Relaxed structures from a DFT study of an N vacancy near the interface of Si3N4 on Si(001)

They can include metastable forms and reference structures, such as a clean host or a free molecule. Learned potentials proposed many of the starting structures, and made any amorphous part.

A periodic cell (H36N143Si326, charge +1), relaxed in HSE06:
505
Lattice="11.5491 11.5491 0 -11.5491 11.5491 0 0.5542 0.4135 28.1478" pbc="T T T"
N -0.113 5.056 0.008
Si -4.991 8.95 0.04
Si 6.579 8.966 0.05
H 7.229 14.124 -0.002
N -4.703 15.098 0
N 6.887 15.09 0.049
N -5.007 10.636 0.113
N 6.581 10.654 0.139
N -0.129 16.556 0.117
H 0.097 6.034 0.16
H 0.094 17.532 0.263
N -7.518 15.508 0.397
N -7.399 11.83 0.517
N 4.059 15.496 0.475
N 4.174 11.803 0.6
Si -1.838 12.004 0.807
Si 9.723 12.029 0.798
Si -1.578 4.567 0.931
Si -1.835 8.475 0.973
Si -1.61 16.095 0.998
Si -1.81 20.043 0.961
Si 2.47 3.503 1.093
Si -9 11.563 1.198
Si 2.505 15.021 1.159
Si -5.925 15.372 1.183
Si 5.659 15.362 1.224
Si 2.828 7.747 1.349
Si 2.563 11.534 1.256
Si 2.82 19.285 1.34
Si -5.925 11.436 1.377
Si 5.663 11.428 1.43
Si -6.338 7.841 1.558
Si 5.222 7.85 1.558
Si -1.564 2.39 2.207
Si -1.58 13.913 2.229
Si 2.131 5.681 2.335
Si -1.761 6.385 2.353
Si 2.135 17.22 2.352
Si -1.765 17.949 2.37
Si -5.655 5.818 2.517
Si -1.919 10.21 2.488
Si 9.641 10.224 2.48
Si -5.662 17.365 2.501
Si -9.381 9.671 2.552
Si 2.174 9.653 2.595
Si -5.567 13.485 2.551
Si 6.005 13.48 2.591
Si -9.28 13.393 2.668
Si 2.277 13.367 2.72
Si -5.847 9.707 2.914
Si 5.726 9.689 2.943
Si 0.19 6.062 3.697
Si -3.524 13.718 3.717
Si 8.051 13.725 3.726
Si 0.192 17.609 3.705
Si 0.212 2.162 3.779
Si -3.659 6.053 3.764
Si 0.101 9.892 3.773
Si 0.206 13.703 3.798
Si -3.669 17.606 3.765
Si 0.109 21.447 3.76
Si 3.97 5.778 3.882
Si -3.736 9.864 3.946
Si 3.974 17.328 3.892
Si 7.837 9.858 3.956
Si -7.409 13.495 4.035
Si 4.156 13.485 4.069
Si -7.717 9.75 4.211
Si 3.85 9.742 4.235
Si -3.616 4.088 5.121
Si 0.184 4.117 5.11
Si 0.167 7.932 5.142
Si -3.622 15.634 5.114
Si 0.182 15.664 5.118
Si 0.172 19.486 5.138
Si 0.17 0.236 5.189
Si -3.697 7.895 5.23
Si 7.857 7.891 5.24
Si -3.664 11.829 5.224
Si 0.164 11.779 5.201
Si 7.901 11.829 5.227
Si 3.952 7.702 5.321
Si -7.504 15.483 5.297
Si 4.049 15.484 5.309
Si 3.948 19.262 5.311
Si -7.551 11.687 5.481
Si 4.009 11.677 5.506
Si -1.72 4.063 6.52
Si -1.725 15.61 6.519
Si 2.062 4.037 6.563
Si -5.62 7.843 6.593
Si 2.021 7.849 6.614
Si 5.934 7.84 6.601
Si -1.745 7.865 6.551
Si -1.747 11.734 6.6
Si 9.814 11.734 6.6
Si -5.532 15.583 6.558
Si 2.063 15.584 6.569
Si 6.022 15.584 6.565
Si -1.736 19.411 6.552
Si 2.023 19.402 6.614
Si -5.546 11.742 6.679
Si 6.019 11.737 6.69
Si -9.536 11.76 6.686
Si 2.012 11.754 6.695
Si -1.741 2.152 7.921
Si -1.743 5.954 7.938
Si -1.744 13.701 7.92
Si -1.739 17.5 7.939
Si 2.034 2.159 7.987
Si -5.586 5.937 7.96
Si 2.049 5.936 7.963
Si 5.965 5.931 7.961
Si -9.483 9.774 7.975
Si -5.583 9.761 7.971
Si -1.751 9.773 7.952
Si 2.063 9.768 7.979
Si 5.973 9.756 7.978
Si 9.806 9.771 7.953
Si -5.578 13.699 7.98
Si 2.034 13.705 7.992
Si 5.974 13.698 7.985
Si 2.051 17.487 7.963
Si -3.669 5.948 9.316
Si 0.154 5.934 9.341
Si 4.004 5.955 9.287
Si -3.673 9.742 9.342
Si 7.885 9.737 9.345
Si -7.533 9.776 9.308
Si 4.015 9.77 9.306
Si -7.547 13.703 9.296
Si -3.647 13.697 9.319
Si 4.004 13.7 9.299
Si 7.904 13.696 9.322
Si -3.665 17.493 9.315
Si 0.158 17.479 9.341
Si 4.005 17.506 9.289
Si 0.132 2.15 9.351
Si 0.158 9.746 9.354
Si 0.13 13.697 9.352
Si 0.166 21.295 9.355
Si -7.538 11.735 10.6
Si -3.667 11.733 10.611
Si 0.154 11.723 10.633
Si 4.008 11.727 10.597
Si 7.884 11.728 10.613
Si 11.712 11.725 10.632
Si -3.68 4.062 10.719
Si 0.155 4.06 10.744
Si 3.991 4.068 10.683
Si -3.688 7.819 10.743
Si 4.007 7.841 10.701
Si 7.867 7.813 10.743
Si -3.675 15.61 10.721
Si 0.16 15.605 10.747
Si 3.991 15.616 10.683
Si 4.009 19.396 10.702
Si 0.163 7.819 10.752
Si 0.173 19.364 10.75
Si -5.608 11.772 11.932
Si 5.937 11.756 11.929
Si -1.762 11.668 11.979
Si 2.093 11.743 11.958
Si 9.795 11.669 11.974
Si -9.45 11.752 11.965
Si -5.644 15.628 12.046
Si 5.903 15.624 12.048
Si -1.764 4.066 12.094
Si 2.1 4.074 12.096
Si -5.64 7.827 12.106
Si -1.768 7.785 12.117
Si 2.107 7.824 12.121
Si 5.91 7.819 12.102
Si -1.758 15.608 12.099
Si 2.105 15.618 12.1
Si -1.758 19.323 12.112
Si 2.114 19.375 12.125
Si 2.055 9.845 13.333
Si -5.581 9.869 13.286
Si 5.959 9.852 13.287
Si -1.751 13.6 13.288
Si 9.803 13.605 13.278
Si -5.672 13.676 13.328
Si 5.869 13.66 13.316
Si 2.067 21.4 13.335
Si 2.14 2.103 13.363
Si 9.786 9.749 13.356
Si -1.771 9.756 13.373
Si 2.14 13.637 13.356
Si -1.766 5.911 13.595
Si 2.123 5.922 13.599
Si 5.873 5.902 13.563
Si -1.752 17.453 13.598
Si 2.134 17.471 13.603
Si 5.87 17.454 13.561
Si 7.842 13.555 14.527
Si 0.177 2.021 14.609
Si -7.511 10.017 14.578
Si 4.022 9.993 14.58
Si 0.179 13.545 14.604
Si -3.707 13.572 14.554
Si -3.705 9.748 14.7
Si 7.852 9.724 14.677
Si 0.145 9.754 14.727
Si 0.148 21.313 14.714
Si -7.53 13.739 14.809
Si 4.016 13.71 14.8
Si -3.755 5.84 14.925
Si -3.745 17.377 14.923
Si 0.194 5.905 14.984
Si 0.21 17.451 14.989
Si 4.008 5.917 15.106
Si 4.018 17.461 15.117
Si 7.832 11.704 15.922
Si -7.442 8.213 15.975
Si 4.068 8.194 15.986
Si -3.726 11.732 15.958
Si 0.094 11.696 16.035
Si 11.63 11.711 16.018
Si 0.17 3.787 16.121
Si 7.756 7.848 16.139
Si -7.55 11.825 16.138
Si 4.001 11.79 16.138
Si -3.696 15.287 16.113
Si 0.184 15.312 16.105
Si 7.849 15.274 16.072
Si -3.801 7.866 16.152
Si 0.278 19.508 16.243
Si 0.259 7.941 16.255
Si 3.995 15.327 16.573
Si -7.565 15.368 16.581
H -1.934 9.778 17.14
H 9.596 9.774 17.144
Si -1.769 3.14 17.272
Si -1.83 8.285 17.314
Si -1.866 12.217 17.286
Si 9.669 12.21 17.274
Si -1.741 14.686 17.283
Si -1.821 19.829 17.298
Si 5.876 8.487 17.441
Si 2.302 8.596 17.431
Si -5.552 11.728 17.429
Si 1.992 11.719 17.421
Si 6.017 11.664 17.393
Si -9.575 11.78 17.396
Si 2.341 20.216 17.391
Si -5.661 8.543 17.471
Si 6.163 14.738 17.645
Si -5.404 14.802 17.695
Si 1.827 14.807 17.742
Si 1.807 3.325 17.777
N -5.487 10.146 18.193
N 6.083 10.083 18.172
N -9.456 10.234 18.249
N 2.104 10.169 18.284
N 1.605 1.634 18.48
N -5.348 13.147 18.512
N 1.647 13.133 18.491
N 6.273 13.07 18.458
N 2.77 18.968 18.54
N 2.707 7.322 18.575
N 5.589 7.278 18.666
N -5.903 7.383 18.741
N -1.765 4.005 18.849
H 6.324 6.584 18.752
H -5.167 6.688 18.81
H 6.871 10.044 18.828
H -4.741 10.101 18.895
N -1.702 15.528 18.877
N 6.643 15.863 18.937
H 0.039 18.706 18.884
N 1.366 4.523 19.029
H 0.009 6.95 19.023
N -4.867 15.908 19.001
N 1.364 16.027 18.951
Si 4.131 6.816 19.414
N -0.431 9.85 19.421
Si -1.616 11.127 19.389
Si 9.908 11.091 19.369
N 4.028 16.636 19.43
Si 4.178 18.37 19.405
N -0.427 21.387 19.421
Si 1.36 18.863 19.53
Si 1.347 7.12 19.626
Si -1.743 8.692 19.613
Si -1.722 20.204 19.607
Si -3.331 4.059 19.663
Si -0.244 4.233 19.735
N 4.011 5.096 19.746
Si -3.268 15.594 19.671
Si 1.222 10.063 19.801
Si -0.177 15.744 19.767
Si 1.231 21.67 19.775
Si 0.727 1.322 20.016
N 8.74 10.006 20.103
N -2.797 10.06 20.12
Si 0.809 12.852 20.051
N 10.63 12.342 20.223
N -0.852 12.373 20.219
Si 6.416 13.227 20.212
Si 5.373 15.834 20.186
Si -5.114 13.295 20.254
Si -6.075 15.985 20.305
Si 2.491 16.429 20.263
H 10.011 13.127 20.393
H -1.463 13.159 20.399
Si 2.456 4.693 20.49
N 1.632 20.261 20.541
N 0.381 2.867 20.604
N 1.525 8.606 20.551
N -3.641 14.136 20.596
N 7.816 14.169 20.609
N 5.108 14.239 20.706
N 0.538 14.414 20.663
N -9.981 11.513 20.785
N 1.603 11.455 20.819
N 1.752 17.864 20.81
H 6.216 8.842 20.896
H -7.526 10.224 20.853
H 4.017 10.223 20.918
N -6.291 14.428 20.909
N 1.886 6.24 20.985
N -2.251 7.753 20.996
H -5.396 8.687 21.012
N -2.22 19.268 21.001
N -3.159 5.043 21.079
N 4.179 7.493 21.11
N -3.071 16.539 21.12
N -0.602 5.059 21.248
N 4.159 18.704 21.179
N -0.547 16.56 21.284
N -5.571 12.129 21.476
N 6.009 12.102 21.511
N -5.559 17.084 21.541
Si 2.583 19.257 21.521
H -5.024 5.78 21.587
Si 2.546 7.745 21.567
Si -3.188 9.213 21.602
Si 8.384 9.187 21.608
Si -1.96 6.142 21.68
N -4.914 9.231 21.724
N 5.79 16.639 21.659
H -4.538 17.082 21.661
Si -1.871 17.673 21.709
N 6.641 9.199 21.751
N 3.109 15.915 21.813
N -7.545 10.392 21.859
N 4.013 10.4 21.922
Si -0.352 3.464 22.004
Si -3.127 15.056 21.99
Si 8.274 15.138 21.991
Si -0.247 14.982 22.051
Si -8.888 11.465 22.176
Si 2.665 11.461 22.241
Si -6.633 13.341 22.187
Si 4.896 13.328 22.161
Si 4.296 17.243 22.209
Si 4.88 6.51 22.25
Si -5.838 10.579 22.272
Si 5.725 10.577 22.316
N -8.352 13.116 22.259
N -1.801 2.763 22.374
N 3.18 13.112 22.357
N -1.69 14.232 22.403
Si 2.448 3.118 22.538
H 0.038 8.738 22.462
H 0.072 20.288 22.478
H -0.51 11.568 22.823
H 11.016 11.574 22.783
Si 2.535 14.648 22.839
N -0.218 19.5 23.043
N 0.822 3.041 23.138
N -0.228 7.967 23.059
N 2.447 8.12 23.145
N 2.427 19.629 23.106
N -2.567 9.532 23.23
N 8.988 9.525 23.233
N 0.861 14.581 23.235
N -2.256 6.411 23.415
N -2.203 17.945 23.43
N -3.482 15.336 23.688
N 7.984 15.359 23.707
N 4.39 6.107 23.815
Si -1.723 8.077 23.83
N -9.436 10.857 23.765
N 2.105 10.854 23.827
N -0.645 11.519 23.83
N 10.899 11.531 23.793
N -6.07 13.541 23.808
N 5.447 13.563 23.822
Si -1.699 19.63 23.835
Si 1.124 7.446 23.934
N -3.3 12.478 23.864
N 8.228 12.487 23.87
Si -2.391 13.926 23.931
Si 9.093 13.966 23.904
N 4.234 17.49 23.915
Si 1.131 18.98 23.94
N 3.245 3.643 23.991
N 1.453 5.806 23.962
N -5.469 10.813 23.982
N 6.072 10.806 24.024
N 1.382 17.341 24.115
Si -2.303 11.061 24.187
Si 9.244 11.082 24.183
H 4.437 19.479 24.252
Si 2.681 20.817 24.29
H 0.736 5.23 24.4
Si 2.664 9.283 24.359
Si -4.929 12.407 24.448
N 3.104 15.069 24.38
Si -3.156 5.325 24.478
Si 6.598 12.423 24.46
Si -3.082 16.848 24.487
Si 2.938 5.246 24.558
H 4.36 7.886 24.557
H 0.624 16.832 24.558
N -7.243 8.838 24.686
Si 0.821 23.113 24.735
Si 0.437 2.761 24.764
N 4.282 8.867 24.784
Si 0.808 11.551 24.794
Si 2.85 16.743 24.755
N -4.498 6.3 24.891
Si 0.479 14.297 24.859
Si -7.089 14.365 24.931
N -4.418 17.851 24.888
N -1.255 2.529 25.043
Si 5.588 5.656 24.994
Si 5.504 17.188 25.021
N -1.227 14.053 25.096
Si 4.485 14.338 25.079
N 1.401 8.425 25.34
Si -5.984 9.782 25.278
Si 5.581 9.788 25.337
N 1.418 20.017 25.308
N 1.328 1.531 25.46
N -1.452 8.402 25.553
N 1.32 13.033 25.556
N -1.428 19.967 25.551
N -6.325 15.704 25.671
N 0.42 4.134 25.788
N 5.252 15.687 25.793
N -2.741 10.831 25.858
N 8.824 10.844 25.859
N 0.428 15.634 25.917
N -2.425 4.882 26.005
N -2.397 16.413 26.027
N 0.365 22.306 26.121
Si -1.204 3.749 26.215
N 0.358 10.714 26.16
N -4.956 12.571 26.179
N 6.597 12.566 26.199
N -7.631 13.347 26.225
Si 0.133 20.628 26.244
N 2.863 5.305 26.313
N -4.571 8.844 26.286
N 7.003 8.843 26.289
Si 0.105 9.042 26.27
N 3.947 13.281 26.33
Si -1.203 15.256 26.282
Si -4.773 7.076 26.446
Si -2.733 9.222 26.359
Si 8.842 9.236 26.36
N 5.244 6.503 26.525
Si 6.821 7.08 26.451
N -6.81 10.631 26.474
N 2.834 16.879 26.496
N 4.805 10.597 26.585
N 5.203 18.064 26.566
Si -6.522 12.238 26.944
Si -9.236 13.311 26.89
Si 1.443 4.616 27.046
Si 4.455 5.047 26.989
H -7.522 10.098 26.954
H 4.047 10.082 27.006
Si -3.545 11.933 27.037
Si 8.023 11.951 27.041
Si 5.068 12.207 27.034
Si 2.331 13.264 26.962
Si 4.46 16.606 27.077
Si 1.444 16.117 27.179
H -1.171 3.27 27.599
Si -2.949 5.087 27.674
N -3.744 6.587 27.685
H -1.25 14.783 27.665
Si -2.944 16.627 27.691
N -3.719 18.138 27.697
Si 0.46 11.078 27.839
Si 0.456 22.667 27.802
N 2.064 3.238 27.867
N -2.512 12.868 27.904
N 9.057 12.903 27.891
N 0.05 9.254 28.032
N -9.509 11.941 27.954
N 2.052 11.883 28.014
N 2.087 14.729 27.956
N 0.062 20.846 28.004
H -3.16 7.319 28.075
H 3.006 8.344 28.065
N -2.71 9.002 28.066
N 8.858 9.009 28.064
H -3.824 14.54 28.092
H -3.133 18.87 28.085
H 3.003 19.867 28.054
